Relaxed structures from a DFT study of these cases:
- (diisopropylamino)silane adsorbed on a full inhibitor layer of butanethiol (bound by BuSH → C4H9* + S* + ½ H2; 2.7 per nm²) on bare W(110)
- the reaction SiH3(NiPr2) → SiH2(NiPr2)* + H* (SiH3(NiPr2) = (diisopropylamino)silane) at a full inhibitor layer of butanethiol (bound by BuSH → C4H9* + S* + ½ H2; 2.7 per nm²) on bare W(110)
- the reaction SiH3(NiPr2) → SiH3* + NiPr2* (SiH3(NiPr2) = (diisopropylamino)silane) at a full inhibitor layer of butanethiol (bound by BuSH → C4H9* + S* + ½ H2; 2.7 per nm²) on bare W(110)
- the reaction [S]* + SiH3(NiPr2) → NiPr2* + [S]SiH3 (SiH3(NiPr2) = (diisopropylamino)silane) at a full inhibitor layer of butanethiol (bound by BuSH → C4H9* + S* + ½ H2; 2.7 per nm²) on bare W(110)
- (diisopropylamino)silane adsorbed on a full inhibitor layer of butanethiol (bound by BuSH → C4H9* + S* + ½ H2; 2.7 per nm²), less one molecule per cell, on bare W(110)
- the reaction SiH3(NiPr2) → SiH2(NiPr2)* + H* (SiH3(NiPr2) = (diisopropylamino)silane) at a full inhibitor layer of butanethiol (bound by BuSH → C4H9* + S* + ½ H2; 2.7 per nm²), less one molecule per cell, on bare W(110)

They can include metastable forms and reference structures, such as a clean host or a free molecule. Learned potentials proposed many of the starting structures, and made any amorphous part.

A slab (C22H53NS4SiW84), relaxed in r2SCAN+rVV10 with the first 42 atoms held:
165
Lattice="12.9382 0 0 -5.9863 11.47 0 0 0 30" pbc="T T F"
W 3.862 0.273 6
W 11.586 0.819 6
W 6.373 1.365 6
W 1.159 1.912 6
W 8.883 2.458 6
W 3.669 3.004 6
W -1.545 3.55 6
W 6.179 4.096 6
W 0.965 4.643 6
W 8.69 5.189 6
W 3.476 5.735 6
W -1.738 6.281 6
W 5.986 6.827 6
W 0.772 7.374 6
W 8.497 7.92 6
W 3.283 8.466 6
W -1.931 9.012 6
W 5.793 9.558 6
W 0.579 10.104 6
W -4.635 10.651 6
W 3.09 11.197 6
W 0 0 8.235
W 7.724 0.546 8.235
W 2.51 1.092 8.235
W 10.235 1.639 8.235
W 5.021 2.185 8.235
W -0.193 2.731 8.235
W 7.531 3.277 8.235
W 2.317 3.823 8.235
W 10.042 4.37 8.235
W 4.828 4.916 8.235
W -0.386 5.462 8.235
W 7.338 6.008 8.235
W 2.124 6.554 8.235
W -3.09 7.101 8.235
W 4.635 7.647 8.235
W -0.579 8.193 8.235
W 7.145 8.739 8.235
W 1.931 9.285 8.235
W -3.283 9.832 8.235
W 4.441 10.378 8.235
W -0.772 10.924 8.235
W 5.981 6.84 10.436
W 3.26 8.457 10.403
W 3.873 0.262 10.455
W 11.599 0.85 10.477
W 6.378 1.359 10.487
W 1.181 1.925 10.509
W 8.89 2.472 10.474
W 3.673 2.994 10.47
W -1.526 3.546 10.455
W 6.186 4.1 10.501
W 0.984 4.619 10.484
W 8.704 5.175 10.487
W 3.47 5.721 10.482
W -1.729 6.29 10.482
W 0.759 7.385 10.475
W 8.466 7.937 10.463
W -1.936 9.02 10.493
W 5.782 9.572 10.466
W 0.56 10.084 10.457
W -4.636 10.658 10.492
W 3.087 11.206 10.471
W 7.787 0.516 12.615
W 2.582 1.136 12.632
W 4.829 4.9 12.577
W -0.362 5.412 12.61
W -3.143 7.191 12.614
W 4.605 7.674 12.569
W 1.97 9.22 12.628
W 4.459 10.392 12.588
W 6.941 11.414 12.626
W 10.251 1.617 12.664
W 5.088 2.191 12.691
W 10.023 4.406 12.673
W 7.37 6.01 12.698
W 2.133 6.495 12.707
W 7.115 8.69 12.685
W -3.341 9.833 12.735
W -0.776 10.922 12.667
W -0.287 2.742 12.818
W 7.499 3.207 12.772
W 2.33 3.864 12.774
W -0.612 8.165 12.806
S -1.718 6.368 14.329
S 1.502 2.218 14.446
S 8.411 4.66 14.448
S 5.99 7.079 14.401
H 2.035 8.886 14.381
C -5.026 10.08 14.393
H -0.739 10.91 14.512
H 10.335 1.643 14.625
H -0.38 8.519 14.603
Si 0.618 9.886 14.562
H 5.399 1.669 14.716
C 11.418 2.034 14.705
C 6.07 2.576 14.715
C 2.356 5.482 14.689
H 7.165 9.304 14.709
H -5.538 11.03 14.704
H 2.846 4.468 14.769
H -2.843 9.653 14.781
H 3.225 6.094 14.986
H 11.903 1.143 15.119
H 6.98 2.121 15.127
H 5.404 4.605 15.174
H 3.702 10.245 15.203
C -3.825 9.857 15.321
H -1.847 4.059 15.452
H 0.436 4.922 15.503
H 8.647 7.785 15.569
C 5.496 3.63 15.674
H 9.023 0.285 15.837
C 11.303 3.062 15.839
C 1.294 5.541 15.78
H 4.469 3.342 15.933
H 0.911 6.567 15.86
H -3.611 10.768 15.889
H 2.956 8.045 16.117
C 3.388 10.761 16.117
C -4.089 8.645 16.218
N 0.961 10.076 16.237
H 9.271 2.575 16.317
H -0.661 3.125 16.339
H -2.042 8.098 16.649
H -1.065 10.185 16.639
H 7.307 4.157 16.705
H 5.78 0.996 16.781
H 7.923 8.837 16.771
C 2.307 9.977 16.849
H 4.266 10.864 16.759
C 10.216 2.713 16.858
C 6.289 3.86 16.962
H 2.135 4.029 17.045
C 1.833 5.08 17.131
C 2.771 8.538 17.073
C -2.971 8.313 17.182
C -0.133 10.353 17.189
H 10.443 1.752 17.333
H 5.525 5.858 17.292
H 9.849 4.762 17.445
H 2.745 5.641 17.363
H 6.372 2.923 17.518
C 5.857 0.337 17.644
H 2.033 7.957 17.623
H 3.708 8.529 17.637
C 5.654 4.924 17.845
H -3.22 7.431 17.774
H 2.207 10.453 17.83
C 10.026 3.791 17.916
H -2.788 9.138 17.871
H -0.105 4.714 18.023
H -0.22 8.366 18.071
H 6.776 0.586 18.181
H 4.67 4.61 18.197
H 5.016 0.541 18.311
C 0.823 5.239 18.257
H 0.567 6.29 18.411
C -0.132 9.405 18.386
H 9.171 3.57 18.559
H 10.906 3.885 18.555
H 6.271 5.136 18.721
H 0.775 9.51 18.984
H -0.974 9.636 19.039
H 1.203 4.848 19.203

A slab (C22H53NS4SiW84), relaxed in r2SCAN+rVV10 with the first 42 atoms held:
165
Lattice="12.9382 0 0 -5.9863 11.47 0 0 0 30" pbc="T T F"
W 3.862 0.273 6
W 11.586 0.819 6
W 6.373 1.365 6
W 1.159 1.912 6
W 8.883 2.458 6
W 3.669 3.004 6
W -1.545 3.55 6
W 6.179 4.096 6
W 0.965 4.643 6
W 8.69 5.189 6
W 3.476 5.735 6
W -1.738 6.281 6
W 5.986 6.827 6
W 0.772 7.374 6
W 8.497 7.92 6
W 3.283 8.466 6
W -1.931 9.012 6
W 5.793 9.558 6
W 0.579 10.104 6
W -4.635 10.651 6
W 3.09 11.197 6
W 0 0 8.235
W 7.724 0.546 8.235
W 2.51 1.092 8.235
W 10.235 1.639 8.235
W 5.021 2.185 8.235
W -0.193 2.731 8.235
W 7.531 3.277 8.235
W 2.317 3.823 8.235
W 10.042 4.37 8.235
W 4.828 4.916 8.235
W -0.386 5.462 8.235
W 7.338 6.008 8.235
W 2.124 6.554 8.235
W -3.09 7.101 8.235
W 4.635 7.647 8.235
W -0.579 8.193 8.235
W 7.145 8.739 8.235
W 1.931 9.285 8.235
W -3.283 9.832 8.235
W 4.441 10.378 8.235
W -0.772 10.924 8.235
W -1.554 3.551 10.405
W 5.969 6.841 10.448
W 3.269 8.47 10.417
W 0.581 10.105 10.437
W 3.868 0.273 10.459
W 11.594 0.822 10.489
W 6.384 1.36 10.463
W 1.173 1.911 10.484
W 8.881 2.451 10.483
W 3.679 2.998 10.491
W 6.178 4.11 10.491
W 0.973 4.629 10.477
W 8.697 5.186 10.464
W 3.466 5.725 10.488
W -1.742 6.276 10.49
W 0.769 7.372 10.472
W 8.473 7.922 10.483
W -1.951 9.006 10.477
W 5.808 9.571 10.491
W -4.631 10.667 10.532
W 3.104 11.183 10.481
W -0.294 2.779 12.577
W 4.833 4.912 12.641
W 4.591 7.682 12.598
W 1.945 9.229 12.644
W -0.792 10.87 12.587
W 0.123 0.041 12.735
W 7.683 0.585 12.686
W 2.7 1.127 12.714
W 10.263 1.583 12.701
W 5.04 2.269 12.695
W 7.525 3.244 12.687
W 2.271 3.889 12.747
W 10.044 4.27 12.653
W -0.458 5.464 12.656
W 7.391 5.99 12.678
W 2.14 6.51 12.68
W -3.108 7.125 12.671
W -0.544 8.215 12.661
W 7.118 8.685 12.676
W 4.471 10.402 12.656
W -3.336 9.792 12.751
S 1.092 1.976 14.32
S 8.47 4.627 14.444
S -1.483 6.873 14.405
S 5.964 6.959 14.392
H 2.34 9.436 14.36
C -5.005 9.976 14.434
H -0.78 10.785 14.417
H 7.384 0.501 14.495
Si 0.819 10.339 14.526
C 10.144 0.266 14.637
C 4.278 1.69 14.743
C 2.14 5.269 14.691
H 2.421 6.376 14.707
H -2.758 9.798 14.719
H 4.595 10.674 14.664
H -5.579 10.897 14.742
H 7.252 9.166 14.787
H 3.509 0.893 14.865
H 5.188 1.121 14.949
H 9.146 0.095 15.033
H 5.076 4.433 15.084
H 0.122 4.545 15.087
H 3.047 4.894 15.168
C -3.742 9.891 15.295
H 11.858 1.416 15.385
C 0.917 5.098 15.61
C 10.912 1.009 15.74
H -4.039 7.811 15.737
H 1.337 8.061 15.726
H 3.101 3.155 15.804
H 0.484 6.081 15.799
H -3.603 10.84 15.824
C 4.084 2.696 15.874
H 6.148 3.329 15.874
H 10.309 1.873 16.048
C 5.153 3.772 15.967
N 0.896 10.018 16.219
H 6.732 1.384 16.308
C -3.768 8.723 16.28
H 3.474 9.09 16.348
C 1.367 8.674 16.632
H 5.726 10.68 16.589
H -2.756 8.562 16.66
H -1.45 11.398 16.715
H 4.077 2.148 16.828
H 1.511 3.414 16.844
C 11.189 0.107 16.945
H 8.235 0.804 17.021
C 1.108 4.422 16.965
H -0.936 3.742 17.119
C 2.813 8.694 17.12
H 7.177 9.049 17.089
C 7.154 0.855 17.162
C 5.072 4.614 17.229
H 5.856 5.374 17.244
H -0.557 7.878 17.247
H 4.109 5.125 17.307
C 0.57 10.933 17.328
H 3.145 7.68 17.362
C 8.209 8.96 17.436
H 4.257 11.221 17.363
H 0.029 1.151 17.615
H 1.841 4.978 17.562
C -0.934 11.006 17.593
C -0.225 4.336 17.699
C 0.449 8.009 17.651
H -0.668 5.324 17.84
H -1.344 10.021 17.815
H 0.846 7.024 17.901
C 12.019 0.787 18.023
H 2.925 9.305 18.021
H -4.477 9.875 17.979
H 6.948 1.454 18.053
H 5.186 3.989 18.12
H 8.244 8.128 18.141
H 1.043 10.503 18.216
H 4.838 0.197 18.437
H 11.493 1.647 18.441
H 0.384 8.574 18.583
H -0.117 3.868 18.679
H 12.245 0.1 18.841

A slab (C22H53NS4SiW84), relaxed in r2SCAN+rVV10 with the first 42 atoms held:
165
Lattice="12.9382 0 0 -5.9863 11.47 0 0 0 30" pbc="T T F"
W 3.862 0.273 6
W 11.586 0.819 6
W 6.373 1.365 6
W 1.159 1.912 6
W 8.883 2.458 6
W 3.669 3.004 6
W -1.545 3.55 6
W 6.179 4.096 6
W 0.965 4.643 6
W 8.69 5.189 6
W 3.476 5.735 6
W -1.738 6.281 6
W 5.986 6.827 6
W 0.772 7.374 6
W 8.497 7.92 6
W 3.283 8.466 6
W -1.931 9.012 6
W 5.793 9.558 6
W 0.579 10.104 6
W -4.635 10.651 6
W 3.09 11.197 6
W 0 0 8.235
W 7.724 0.546 8.235
W 2.51 1.092 8.235
W 10.235 1.639 8.235
W 5.021 2.185 8.235
W -0.193 2.731 8.235
W 7.531 3.277 8.235
W 2.317 3.823 8.235
W 10.042 4.37 8.235
W 4.828 4.916 8.235
W -0.386 5.462 8.235
W 7.338 6.008 8.235
W 2.124 6.554 8.235
W -3.09 7.101 8.235
W 4.635 7.647 8.235
W -0.579 8.193 8.235
W 7.145 8.739 8.235
W 1.931 9.285 8.235
W -3.283 9.832 8.235
W 4.441 10.378 8.235
W -0.772 10.924 8.235
W -1.552 3.563 10.399
W 3.281 8.464 10.427
W 0.584 10.111 10.449
W 3.875 0.273 10.485
W 11.59 0.826 10.478
W 6.383 1.354 10.477
W 1.17 1.909 10.481
W 8.881 2.448 10.485
W 3.668 2.982 10.489
W 6.188 4.104 10.497
W 0.975 4.63 10.467
W 8.693 5.193 10.479
W 3.465 5.722 10.481
W -1.742 6.283 10.488
W 5.97 6.834 10.454
W 0.767 7.371 10.465
W 8.485 7.924 10.465
W -1.944 9.017 10.482
W 5.798 9.577 10.463
W -4.627 10.682 10.522
W 3.094 11.191 10.485
W -0.27 2.799 12.571
W 10.021 4.308 12.649
W 4.796 4.875 12.623
W 2.123 6.489 12.647
W 4.649 7.692 12.626
W 7.153 8.745 12.591
W 1.952 9.182 12.642
W 4.448 10.382 12.637
W -0.759 10.869 12.644
W 0.071 0.043 12.74
W 7.755 0.504 12.743
W 2.674 1.125 12.748
W 10.259 1.623 12.651
W 5.022 2.249 12.739
W 7.526 3.231 12.675
W -0.454 5.466 12.654
W 7.357 6.04 12.719
W -3.121 7.143 12.67
W -0.544 8.206 12.678
W -3.316 9.82 12.722
W 2.274 3.882 12.755
H 6.786 1.905 13.797
C 9.614 0.36 14.381
S 0.975 1.879 14.355
S 8.454 4.634 14.443
S 5.575 6.377 14.403
S -1.517 6.838 14.411
H 2.276 9.315 14.383
C -5.07 9.9 14.389
Si 0.602 9.916 14.544
H -0.88 10.688 14.469
H 3.973 10.76 14.594
H 8.518 0.244 14.675
C 4.177 1.603 14.734
C 2.171 5.263 14.684
H 2.399 6.383 14.667
H 7.181 9.064 14.7
H 7.27 10.805 14.705
H 3.352 0.832 14.76
H -2.846 9.713 14.756
H 5.008 0.956 15.016
H 0.15 4.533 15.042
H 10.999 1.946 15.057
H 3.096 4.958 15.178
C -3.838 9.827 15.297
H 5.437 3.989 15.374
C 10.269 1.23 15.479
C 0.939 5.07 15.59
H 3.081 3.212 15.661
H 8.765 7.751 15.734
H 0.501 6.049 15.793
H -3.724 10.778 15.827
C 3.923 2.568 15.89
H 1.401 7.818 15.86
H 5.673 11.141 15.938
H 9.502 1.847 15.957
H 6.882 0.991 16.114
N 0.725 9.726 16.25
C 5.136 3.413 16.253
C -3.922 8.663 16.286
H 3.419 9.084 16.37
C 10.985 0.336 16.492
H 5.985 2.763 16.467
H -1.566 11.244 16.623
H -2.934 8.494 16.724
C 1.368 8.483 16.727
H 3.615 1.991 16.777
H 1.434 3.333 16.789
C 1.093 4.36 16.932
H -1.015 3.888 17.037
H 6.988 9.071 16.966
H 4.255 11.148 16.953
H 8.214 0.384 17.1
C 7.137 0.55 17.081
H -0.354 1.646 17.127
H 4.125 5.081 17.209
C 2.808 8.693 17.187
C 0.422 10.705 17.305
C 4.905 4.348 17.43
H -0.475 7.592 17.423
C 7.99 8.927 17.38
H 1.86 4.853 17.541
H 3.246 7.743 17.505
C -1.077 10.877 17.526
C 11.764 1.074 17.564
C -0.246 4.345 17.665
H 5.814 4.905 17.668
C 0.53 7.796 17.797
H -1.532 9.923 17.796
H 6.885 1.276 17.858
H -0.585 5.353 17.901
H 2.864 9.386 18.032
H -4.69 9.821 17.954
H 11.125 1.77 18.113
H 0.996 6.852 18.079
H 7.937 8.084 18.071
H 0.831 10.288 18.228
H 4.716 0.123 18.329
H 12.19 0.372 18.283
H 4.598 3.798 18.326
H -0.192 3.777 18.595
H 0.447 8.397 18.705

A slab (C16H36S4W84), relaxed in r2SCAN+rVV10 with the first 42 atoms held:
140
Lattice="12.9382 0 0 -5.9863 11.47 0 0 0 25" pbc="T T F"
W 3.862 0.273 6
W 11.586 0.819 6
W 6.373 1.365 6
W 1.159 1.912 6
W 8.883 2.458 6
W 3.669 3.004 6
W -1.545 3.55 6
W 6.179 4.096 6
W 0.965 4.643 6
W 8.69 5.189 6
W 3.476 5.735 6
W -1.738 6.281 6
W 5.986 6.827 6
W 0.772 7.374 6
W 8.497 7.92 6
W 3.283 8.466 6
W -1.931 9.012 6
W 5.793 9.558 6
W 0.579 10.104 6
W -4.635 10.651 6
W 3.09 11.197 6
W 0 0 8.235
W 7.724 0.546 8.235
W 2.51 1.092 8.235
W 10.235 1.639 8.235
W 5.021 2.185 8.235
W -0.193 2.731 8.235
W 7.531 3.277 8.235
W 2.317 3.823 8.235
W 10.042 4.37 8.235
W 4.828 4.916 8.235
W -0.386 5.462 8.235
W 7.338 6.008 8.235
W 2.124 6.554 8.235
W -3.09 7.101 8.235
W 4.635 7.647 8.235
W -0.579 8.193 8.235
W 7.145 8.739 8.235
W 1.931 9.285 8.235
W -3.283 9.832 8.235
W 4.441 10.378 8.235
W -0.772 10.924 8.235
W -1.534 3.542 10.432
W 5.973 6.837 10.45
W 3.869 0.258 10.468
W 11.597 0.844 10.486
W 6.384 1.357 10.462
W 1.17 1.919 10.511
W 8.881 2.462 10.459
W 3.659 2.985 10.482
W 6.185 4.115 10.48
W 0.969 4.62 10.494
W 8.701 5.19 10.471
W 3.465 5.737 10.492
W -1.739 6.28 10.485
W 0.761 7.368 10.468
W 8.487 7.922 10.464
W 3.259 8.469 10.452
W -1.939 9.012 10.489
W 5.78 9.569 10.467
W 0.582 10.091 10.458
W -4.628 10.67 10.5
W 3.096 11.205 10.47
W 7.766 0.543 12.601
W 5.083 2.247 12.613
W 10.026 4.338 12.609
W 4.828 4.871 12.644
W -0.451 5.435 12.639
W 4.647 7.68 12.648
W 7.162 8.73 12.612
W 1.942 9.252 12.606
W 4.446 10.353 12.605
W -0.813 10.909 12.636
W -5.947 11.412 12.647
W 10.273 1.595 12.672
W 7.534 3.207 12.672
W 7.361 6.058 12.696
W 2.137 6.549 12.675
W -3.11 7.123 12.683
W -0.543 8.254 12.674
W -3.317 9.806 12.737
W 2.612 1.114 12.752
W -0.278 2.758 12.792
W 2.317 3.908 12.767
C 4.362 1.025 14.411
H 5.329 1.688 14.41
S 1.435 2.352 14.441
S 8.436 4.616 14.405
S 5.624 6.346 14.41
S -1.43 6.838 14.403
C -5.112 9.924 14.418
H 10.336 1.563 14.646
H 2.624 6.493 14.615
H -1.127 11.453 14.551
C 11.398 2.013 14.687
C 2.405 5.364 14.677
H -2.849 9.794 14.718
H 7.226 10.831 14.719
H 7.171 9.086 14.771
H 11.94 1.161 15.108
H 3.384 5.071 15.073
C -3.847 9.9 15.275
H -1.935 4.047 15.378
H 0.373 5.012 15.38
C 11.278 3.072 15.788
C 1.367 5.216 15.79
H -3.906 7.819 15.81
H -3.737 10.87 15.757
C 4.008 1.374 15.876
H 3.781 2.446 15.895
H 1.015 7.315 16.061
H 3.103 0.87 16.215
H -0.676 3.201 16.251
C -3.825 8.787 16.318
H 9.286 2.526 16.373
H 1.624 4.345 16.403
H 6.057 1.592 16.498
H -1.671 8.75 16.568
C 1.285 6.452 16.683
H 5.383 -0.001 16.794
C 5.153 1.071 16.837
C 10.257 2.685 16.857
H 8.219 8.893 16.941
H 2.277 6.668 17.097
C -2.572 8.844 17.179
H 10.542 1.726 17.306
H -0.724 6.081 17.392
H 9.818 4.706 17.488
H -2.515 9.791 17.723
C 0.269 6.282 17.802
C 10.122 3.754 17.932
H -2.56 8.035 17.91
C 4.82 1.478 18.265
H 4.627 2.551 18.329
H -1.867 3.917 18.448
H 0.199 7.178 18.423
H 0.535 5.444 18.452
H 3.927 0.959 18.624
H 9.375 3.48 18.68
H 5.638 1.244 18.947

A slab (C22H53NS4SiW84), relaxed in r2SCAN+rVV10 with the first 42 atoms held:
165
Lattice="12.9382 0 0 -5.9863 11.47 0 0 0 30" pbc="T T F"
W 3.862 0.273 6
W 11.586 0.819 6
W 6.373 1.365 6
W 1.159 1.912 6
W 8.883 2.458 6
W 3.669 3.004 6
W -1.545 3.55 6
W 6.179 4.096 6
W 0.965 4.643 6
W 8.69 5.189 6
W 3.476 5.735 6
W -1.738 6.281 6
W 5.986 6.827 6
W 0.772 7.374 6
W 8.497 7.92 6
W 3.283 8.466 6
W -1.931 9.012 6
W 5.793 9.558 6
W 0.579 10.104 6
W -4.635 10.651 6
W 3.09 11.197 6
W 0 0 8.235
W 7.724 0.546 8.235
W 2.51 1.092 8.235
W 10.235 1.639 8.235
W 5.021 2.185 8.235
W -0.193 2.731 8.235
W 7.531 3.277 8.235
W 2.317 3.823 8.235
W 10.042 4.37 8.235
W 4.828 4.916 8.235
W -0.386 5.462 8.235
W 7.338 6.008 8.235
W 2.124 6.554 8.235
W -3.09 7.101 8.235
W 4.635 7.647 8.235
W -0.579 8.193 8.235
W 7.145 8.739 8.235
W 1.931 9.285 8.235
W -3.283 9.832 8.235
W 4.441 10.378 8.235
W -0.772 10.924 8.235
W -1.55 3.561 10.427
W 5.973 6.834 10.438
W 0.773 7.378 10.442
W 3.273 8.473 10.41
W 3.883 0.267 10.455
W 11.594 0.838 10.502
W 6.389 1.347 10.474
W 1.168 1.92 10.502
W 8.866 2.432 10.492
W 3.669 2.992 10.505
W 6.173 4.097 10.492
W 0.975 4.623 10.486
W 8.691 5.187 10.458
W 3.467 5.724 10.48
W -1.745 6.285 10.455
W 8.464 7.93 10.462
W -1.953 9.025 10.458
W 5.803 9.576 10.471
W 0.597 10.118 10.462
W -4.626 10.678 10.519
W 3.085 11.197 10.506
W 9.988 4.397 12.637
W 4.827 4.891 12.624
W -0.45 5.475 12.607
W -3.127 7.158 12.625
W 4.608 7.653 12.555
W -0.611 8.188 12.639
W 1.97 9.216 12.617
W 4.496 10.387 12.635
W -0.725 10.895 12.611
W 0.123 0.042 12.685
W 2.739 1.1 12.722
W 10.243 1.631 12.669
W 5.064 2.237 12.7
W -0.404 2.846 12.736
W 7.512 3.203 12.65
W 2.23 3.875 12.72
W 7.364 6.002 12.684
W 2.131 6.516 12.701
W 7.144 8.692 12.659
W -3.327 9.814 12.725
W 7.858 0.522 13.06
S 1.155 1.913 14.278
S 8.351 4.59 14.424
S -1.568 6.716 14.367
S 5.936 6.968 14.395
H 2.004 9.059 14.414
C -5.014 9.979 14.419
H -0.625 10.947 14.429
Si 0.38 9.612 14.457
H 4.942 11.162 14.536
C 4.092 1.671 14.736
H 10.173 1.997 14.746
C 11.276 2.209 14.693
C 2.228 5.606 14.734
H 3.995 9.563 14.651
H -5.596 10.907 14.696
H 5.171 1.425 14.771
H 7.243 9.179 14.789
H -2.786 9.809 14.767
H 2.329 4.505 14.893
H 3.677 0.691 14.993
H 3.225 5.977 15.004
N 8.2 0.385 15.122
H 11.748 1.303 15.076
H 4.623 4.548 15.224
C 4.371 10.457 15.185
H 6.919 1.965 15.277
C -3.772 9.939 15.317
H -0.516 3.885 15.464
H 0.929 7.159 15.476
C -1.395 3.297 15.744
H 5.849 3.42 15.687
H 10.722 4.019 15.781
H 0.322 5.566 15.782
C 1.241 6.152 15.771
H -3.975 7.863 15.82
H -3.653 10.908 15.813
C 3.837 2.655 15.884
H 2.825 3.068 15.866
H 0.315 9.501 15.926
H 5.114 10.075 15.89
C 3.256 11.158 15.934
C 7.443 1.339 16
C 4.861 3.781 15.976
H 9.117 2.729 16.272
C -3.832 8.813 16.346
H 5.747 0.007 16.5
H 9.734 0.48 16.51
H 2.533 9.166 16.472
H -1.704 8.535 16.628
H 3.871 2.083 16.821
C 8.303 2.287 16.838
C 6.386 0.762 16.953
H 8.212 8.972 16.96
C 2.774 10.11 16.961
H -0.219 2.088 17.066
C -1.136 2.687 17.122
H 7.669 3.107 17.182
C 1.796 6.237 17.19
H 2.788 6.706 17.166
C -2.592 8.755 17.223
H 5.753 1.59 17.27
C 4.954 4.433 17.347
H 5.649 5.276 17.33
H 10.998 1.989 17.372
H 1.916 10.418 17.544
H 1.945 5.226 17.586
H 8.707 1.796 17.727
H 3.987 4.799 17.687
H -2.428 9.705 17.741
H 3.597 9.916 17.653
H 0.794 8.067 17.774
H 6.823 0.354 17.863
H -0.171 4.408 18.007
H -2.683 7.973 17.979
H 5.314 3.715 18.091
H -0.133 6.614 18.117
C 0.876 7.03 18.111
C -1.007 3.737 18.213
H -1.912 4.347 18.278
H 1.244 7.039 19.139
H -0.835 3.284 19.191

A slab (C22H53NS4SiW84), relaxed in r2SCAN+rVV10 with the first 42 atoms held:
165
Lattice="12.9382 0 0 -5.9863 11.47 0 0 0 30" pbc="T T F"
W 3.862 0.273 6
W 11.586 0.819 6
W 6.373 1.365 6
W 1.159 1.912 6
W 8.883 2.458 6
W 3.669 3.004 6
W -1.545 3.55 6
W 6.179 4.096 6
W 0.965 4.643 6
W 8.69 5.189 6
W 3.476 5.735 6
W -1.738 6.281 6
W 5.986 6.827 6
W 0.772 7.374 6
W 8.497 7.92 6
W 3.283 8.466 6
W -1.931 9.012 6
W 5.793 9.558 6
W 0.579 10.104 6
W -4.635 10.651 6
W 3.09 11.197 6
W 0 0 8.235
W 7.724 0.546 8.235
W 2.51 1.092 8.235
W 10.235 1.639 8.235
W 5.021 2.185 8.235
W -0.193 2.731 8.235
W 7.531 3.277 8.235
W 2.317 3.823 8.235
W 10.042 4.37 8.235
W 4.828 4.916 8.235
W -0.386 5.462 8.235
W 7.338 6.008 8.235
W 2.124 6.554 8.235
W -3.09 7.101 8.235
W 4.635 7.647 8.235
W -0.579 8.193 8.235
W 7.145 8.739 8.235
W 1.931 9.285 8.235
W -3.283 9.832 8.235
W 4.441 10.378 8.235
W -0.772 10.924 8.235
W -1.551 3.563 10.431
W 5.974 6.833 10.448
W 0.773 7.374 10.44
W 8.48 7.932 10.448
W 3.289 8.473 10.428
W 3.883 0.272 10.459
W 11.588 0.838 10.499
W 6.387 1.347 10.478
W 1.161 1.918 10.504
W 8.862 2.431 10.493
W 3.662 2.978 10.495
W 6.179 4.097 10.491
W 0.971 4.617 10.48
W 8.688 5.194 10.469
W 3.464 5.723 10.476
W -1.744 6.288 10.459
W -1.944 9.028 10.46
W 5.798 9.582 10.454
W 0.604 10.121 10.473
W -4.619 10.692 10.505
W 3.085 11.196 10.508
W 9.977 4.406 12.624
W 4.805 4.865 12.622
W -0.463 5.481 12.618
W 2.125 6.509 12.634
W -3.121 7.16 12.639
W 4.674 7.666 12.594
W -0.588 8.19 12.649
W 7.179 8.745 12.585
W 1.972 9.219 12.629
W 4.49 10.365 12.644
W -0.711 10.896 12.624
W 0.098 0.036 12.688
W 10.245 1.644 12.66
W 5.058 2.241 12.694
W -0.369 2.849 12.736
W 7.507 3.196 12.654
W 2.236 3.904 12.746
W 7.349 6.067 12.708
W -3.289 9.842 12.693
W 2.701 1.135 12.755
W 7.865 0.541 13.089
S 1.039 1.748 14.322
S 8.347 4.591 14.408
S 5.587 6.357 14.396
S -1.55 6.744 14.394
H 2.019 9.193 14.443
C -5.054 9.912 14.38
H -0.492 11.004 14.433
H 2.748 6.505 14.528
Si 0.375 9.573 14.485
H 4.922 11.125 14.481
C 3.948 1.635 14.704
H 5.073 1.751 14.662
H 10.099 2.053 14.7
C 11.208 2.256 14.681
C 2.367 5.43 14.653
H 7.236 9.05 14.706
H -2.823 9.787 14.745
H 7.258 10.797 14.688
H 3.953 9.552 14.779
H 3.899 0.585 14.999
H 3.317 5.034 15.019
N 8.196 0.42 15.143
H 11.667 1.354 15.09
C 4.36 10.477 15.211
H 6.834 1.952 15.35
C -3.817 9.921 15.282
H -0.645 3.984 15.421
H 0.388 5.712 15.535
H 2.64 3.118 15.661
C -1.501 3.371 15.709
H 10.59 4.064 15.718
H -3.722 10.908 15.747
H 4.816 4.214 15.784
C 1.416 5.527 15.847
C 3.507 2.503 15.899
H -3.964 7.857 15.852
H 5.148 10.17 15.903
C 7.366 1.296 16.042
H 0.303 9.452 15.955
C 3.322 11.296 15.95
H 1.818 7.596 16.149
H 5.447 0.265 16.309
C -3.859 8.828 16.347
H 9.86 0.682 16.354
H 8.977 2.733 16.384
H 1.409 4.586 16.41
C 4.581 3.411 16.487
H 5.514 2.865 16.598
H 3.159 1.824 16.691
H -1.727 8.647 16.661
C 1.856 6.682 16.753
C 6.306 0.573 16.899
C 8.185 2.232 16.937
H 8.172 8.98 16.944
H 2.236 9.648 16.913
H 2.909 6.553 17.029
H -0.234 2.393 17.144
C -1.241 2.827 17.116
C -2.631 8.842 17.242
C 2.925 10.45 17.177
H 11.008 2.006 17.335
H 7.521 3.012 17.316
H 0.694 11.165 17.407
H 3.828 9.988 17.58
H 5.942 1.258 17.668
H -0.051 6.989 17.732
H -2.511 9.81 17.737
H 8.618 1.725 17.802
C 4.181 3.983 17.84
H 3.21 4.48 17.794
H -0.745 4.76 17.952
C 1.002 6.865 17.997
H -2.698 8.074 18.015
H 2.491 11.042 17.977
C -1.389 3.91 18.174
H 10.52 4.278 18.203
H 4.912 4.712 18.197
H 4.104 3.189 18.589
H 1.31 7.75 18.561
H 1.081 6.004 18.665
H -1.133 3.543 19.17
